Relaxed crystal structures

Nb2O5 (C2/m), relaxed in r2SCAN+rVV10:
{"group": "C2/m", "cell": {"a": 28.678, "b": 3.793, "c": 17.658, "beta": 125.05}, "sites": [["Nb", "4i", 0.02, 0, 0.3703], ["Nb", "4i", 0.0613, 0, 0.1015], ["Nb", "4i", 0.0747, 0, 0.9022], ["Nb", "4i", 0.1121, 0, 0.6332], ["Nb", "4i", 0.155, 0, 0.3716], ["Nb", "4i", 0.2079, 0, 0.9022], ["Nb", "4i", 0.2477, 0, 0.6327], ["Nb", "4i", 0.3419, 0, 0.9], ["O", "4i", 0.0153, 0, 0.9409], ["O", "4i", 0.0234, 0, 0.7825], ["O", "4i", 0.0533, 0, 0.6513], ["O", "4i", 0.0638, 0, 0.5004], ["O", "4i", 0.0924, 0, 0.3705], ["O", "4i", 0.1018, 0, 0.2241], ["O", "4i", 0.1296, 0, 0.0738], ["O", "4i", 0.1443, 0, 0.9126], ["O", "4i", 0.1697, 0, 0.7802], ["O", "4i", 0.187, 0, 0.6361], ["O", "4i", 0.2091, 0, 0.5014], ["O", "4i", 0.2297, 0, 0.3574], ["O", "4i", 0.2733, 0, 0.0614], ["O", "4i", 0.2859, 0, 0.9161], ["O", "4i", 0.3041, 0, 0.7766], ["O", "4i", 0.3313, 0, 0.6409], ["O", "4i", 0.3762, 0, 0.3558], ["O", "4i", 0.4117, 0, 0.0552], ["O", "4i", 0.4255, 0, 0.9114], ["O", "4i", 0.4807, 0, 0.6476]]}

RbHSeO4 (P212121), relaxed in r2SCAN+rVV10:
{"group": "P2_12_12_1", "cell": {"a": 4.545, "b": 7.397, "c": 12.796}, "sites": [["Rb", "4a", 0.1787, 0.0501, 0.3777], ["H", "4a", 0.2232, 0.8243, 0.6133], ["Se", "4a", 0.2281, 0.4615, 0.8749], ["O", "4a", 0.018, 0.6742, 0.3279], ["O", "4a", 0.0325, 0.8174, 0.5711], ["O", "4a", 0.0717, 0.5795, 0.7837], ["O", "4a", 0.1547, 0.4183, 0.4726]]}

LiMgPO4 (Pnma), relaxed in r2SCAN+rVV10:
{"group": "Pnma", "cell": {"a": 10.078, "b": 5.867, "c": 4.664}, "sites": [["Li", "4a", 0, 0, 0], ["Mg", "4c", 0.2229, 0.25, 0.4816], ["P", "4c", 0.4062, 0.25, 0.9159], ["O", "4c", 0.0487, 0.25, 0.703], ["O", "4c", 0.4003, 0.25, 0.2424], ["O", "8d", 0.1657, 0.5425, 0.278]]}

Ca5(BO3)3F (Cm), relaxed in r2SCAN+rVV10:
{"group": "Cm", "cell": {"a": 8.098, "b": 15.981, "c": 3.519, "beta": 100.75}, "sites": [["Ca", "2a", 0, 0, 0], ["Ca", "4b", 0.1131, 0.3826, 0.2963], ["Ca", "4b", 0.2363, 0.1786, 0.6378], ["B", "2a", 0.3548, 0, 0.6779], ["B", "4b", 0.4212, 0.3043, 0.0532], ["O", "2a", 0.1825, 0, 0.587], ["O", "4b", 0.059, 0.1448, 0.0616], ["O", "4b", 0.2653, 0.3274, 0.8508], ["O", "4b", 0.4343, 0.2285, 0.2433], ["O", "4b", 0.4423, 0.0744, 0.7245], ["F", "2a", 0.7959, 0, 0.3953]]}

Ca5(BO3)3F (Cm), relaxed in PBE0:
{"group": "Cm", "cell": {"a": 8.134, "b": 16.081, "c": 3.543, "beta": 100.79}, "sites": [["Ca", "2a", 0, 0, 0], ["Ca", "4b", 0.1099, 0.3819, 0.2878], ["Ca", "4b", 0.2331, 0.1777, 0.6324], ["B", "2a", 0.353, 0, 0.6719], ["B", "4b", 0.4162, 0.3036, 0.0428], ["O", "2a", 0.1814, 0, 0.5865], ["O", "4b", 0.0535, 0.1458, 0.0577], ["O", "4b", 0.2616, 0.3267, 0.8415], ["O", "4b", 0.4282, 0.2277, 0.2257], ["O", "4b", 0.4394, 0.074, 0.7153], ["F", "2a", 0.7937, 0, 0.3879]]}

KSeO2F (P21/m), relaxed in r2SCAN+rVV10:
{"group": "P2_1/m", "cell": {"a": 4.501, "b": 5.912, "c": 7.071, "beta": 110.53}, "sites": [["K", "2e", 0.151, 0.25, 0.3225], ["Se", "2e", 0.4442, 0.25, 0.8507], ["O", "4f", 0.3655, 0.027, 0.7031], ["F", "2e", 0.0638, 0.25, 0.9103]]}

RbGeIO6 (P312), relaxed in r2SCAN+rVV10:
{"group": "P312", "cell": {"a": 5.021, "c": 6.349}, "sites": [["Rb", "1a", 0, 0, 0], ["Ge", "1d", "1/3", "2/3", 0.5], ["I", "1f", "2/3", "1/3", 0.5], ["O", "6l", 0.3827, 0.0018, 0.6684]]}

NaVO3 (C2/c), relaxed in r2SCAN+rVV10:
{"group": "C2/c", "cell": {"a": 10.533, "b": 9.252, "c": 5.837, "beta": 109.14}, "sites": [["Na", "4e", 0, 0.0858, 0.25], ["Na", "4e", 0, 0.7105, 0.25], ["V", "8f", 0.208, 0.4085, 0.2371], ["O", "8f", 0.1268, 0.102, 0.6634], ["O", "8f", 0.1446, 0.2468, 0.1695], ["O", "8f", 0.1459, 0.4903, 0.4596]]}

Cs2PbO2 (P-1), relaxed in r2SCAN+rVV10:
{"group": "P-1", "cell": {"a": 7.798, "b": 8.022, "c": 10.778, "alpha": 77.19, "beta": 70.15, "gamma": 60.8}, "sites": [["Cs", "2i", -0.0023, 0.2501, 0.497], ["Cs", "2i", 0.012, 0.0545, 0.1774], ["Cs", "2i", 0.4643, 0.9278, 0.8616], ["Cs", "2i", 0.4947, 0.4424, 0.8132], ["Pb", "2i", 0.0349, 0.5575, 0.1259], ["Pb", "2i", 0.4918, 0.2001, 0.5293], ["O", "2i", 0.1919, 0.3161, 0.9904], ["O", "2i", 0.2074, 0.7086, 0.0264], ["O", "2i", 0.2921, 0.9135, 0.3591], ["O", "2i", 0.3344, 0.015, 0.6222]]}

CeSiBO5 (P31), relaxed in r2SCAN+rVV10:
{"group": "P3_1", "cell": {"a": 6.83, "c": 6.685}, "sites": [["Ce", "3a", 0.0007, 0.4115, 0], ["Si", "3a", 0.0023, 0.418, 0.4987], ["B", "3a", -0.0139, 0.8849, 0.0251], ["O", "3a", -0.0038, 0.0543, 0.8893], ["O", "3a", 0.1412, 0.333, 0.3521], ["O", "3a", 0.1491, 0.6042, 0.6641], ["O", "3a", 0.3496, 0.1546, 0.3073], ["O", "3a", 0.5253, 0.3899, 0.671]]}

Hg2CdO2(SO4) (P-1), relaxed in r2SCAN+rVV10:
{"group": "P-1", "cell": {"a": 6.796, "b": 7.19, "c": 7.329, "alpha": 73.13, "beta": 65.66, "gamma": 62.82}, "sites": [["Hg", "2i", 0.1609, 0.3623, 0.281], ["Hg", "2i", 0.3366, 0.6342, 0.7199], ["Cd", "2i", 0.33, 0.1288, 0.7231], ["S", "2i", 0.2065, 0.8655, 0.1997], ["O", "2i", 0.0356, 0.1112, 0.6668], ["O", "2i", 0.1445, 0.468, 0.7708], ["O", "2i", 0.199, 0.0679, 0.0667], ["O", "2i", 0.3145, 0.6902, 0.0801], ["O", "2i", 0.343, 0.8225, 0.3323], ["O", "2i", 0.453, 0.2033, 0.3624]]}
